Relaxed crystal structures

Y3ThMn4Si4 (P4mm), relaxed in r2SCAN:
{"group": "P4mm", "cell": {"a": 4.044, "c": 14.457}, "sites": [["Y", "1a", 0, 0, 0], ["Y", "1a", 0, 0, 0.4932], ["Y", "1b", 0.5, 0.5, 0.1529], ["Th", "1b", 0.5, 0.5, 0.6552], ["Mn", "2c", 0.5, 0, 0.3233], ["Mn", "2c", 0.5, 0, 0.8305], ["Si", "1a", 0, 0, 0.2148], ["Si", "1a", 0, 0, 0.7232], ["Si", "1b", 0.5, 0.5, 0.4321], ["Si", "1b", 0.5, 0.5, 0.9383]]}

LaY3Mn4Si4 (P4mm), relaxed in r2SCAN:
{"group": "P4mm", "cell": {"a": 4.068, "c": 14.543}, "sites": [["La", "1a", 0, 0, 0], ["Y", "1a", 0, 0, 0.5024], ["Y", "1b", 0.5, 0.5, 0.1668], ["Y", "1b", 0.5, 0.5, 0.6537], ["Mn", "2c", 0.5, 0, 0.334], ["Mn", "2c", 0.5, 0, 0.822], ["Si", "1a", 0, 0, 0.2278], ["Si", "1a", 0, 0, 0.7149], ["Si", "1b", 0.5, 0.5, 0.4417], ["Si", "1b", 0.5, 0.5, 0.9258]]}

Dy3MgMn4Si4 (P4mm), relaxed in r2SCAN:
{"group": "P4mm", "cell": {"a": 3.999, "c": 13.944}, "sites": [["Mg", "1a", 0, 0, 0], ["Dy", "1a", 0, 0, 0.5072], ["Dy", "1b", 0.5, 0.5, 0.1595], ["Dy", "1b", 0.5, 0.5, 0.6651], ["Mn", "2c", 0.5, 0, 0.3306], ["Mn", "2c", 0.5, 0, 0.8413], ["Si", "1a", 0, 0, 0.2198], ["Si", "1a", 0, 0, 0.7272], ["Si", "1b", 0.5, 0.5, 0.4429], ["Si", "1b", 0.5, 0.5, 0.9512]]}

SrDy3Mn4Si4 (P4mm), relaxed in r2SCAN:
{"group": "P4mm", "cell": {"a": 4.052, "c": 14.809}, "sites": [["Sr", "1a", 0, 0, 0], ["Dy", "1a", 0, 0, 0.5021], ["Dy", "1b", 0.5, 0.5, 0.1754], ["Dy", "1b", 0.5, 0.5, 0.6511], ["Mn", "2c", 0.5, 0, 0.3371], ["Mn", "2c", 0.5, 0, 0.8151], ["Si", "1a", 0, 0, 0.2311], ["Si", "1a", 0, 0, 0.7082], ["Si", "1b", 0.5, 0.5, 0.4432], ["Si", "1b", 0.5, 0.5, 0.9145]]}

CaTm3Mn4Si4 (P4mm), relaxed in r2SCAN:
{"group": "P4mm", "cell": {"a": 4.005, "c": 14.155}, "sites": [["Ca", "1a", 0, 0, 0], ["Tm", "1a", 0, 0, 0.5013], ["Tm", "1b", 0.5, 0.5, 0.1623], ["Tm", "1b", 0.5, 0.5, 0.6549], ["Mn", "2c", 0.5, 0, 0.331], ["Mn", "2c", 0.5, 0, 0.825], ["Si", "1a", 0, 0, 0.2198], ["Si", "1a", 0, 0, 0.7124], ["Si", "1b", 0.5, 0.5, 0.4428], ["Si", "1b", 0.5, 0.5, 0.9336]]}

Sm3MgMn4Si4 (P4mm), relaxed in r2SCAN:
{"group": "P4mm", "cell": {"a": 4.052, "c": 14.238}, "sites": [["Mg", "1a", 0, 0, 0], ["Sm", "1a", 0, 0, 0.5111], ["Sm", "1b", 0.5, 0.5, 0.1608], ["Sm", "1b", 0.5, 0.5, 0.6692], ["Mn", "2c", 0.5, 0, 0.3333], ["Mn", "2c", 0.5, 0, 0.8464], ["Si", "1a", 0, 0, 0.226], ["Si", "1a", 0, 0, 0.7361], ["Si", "1b", 0.5, 0.5, 0.4419], ["Si", "1b", 0.5, 0.5, 0.9529]]}
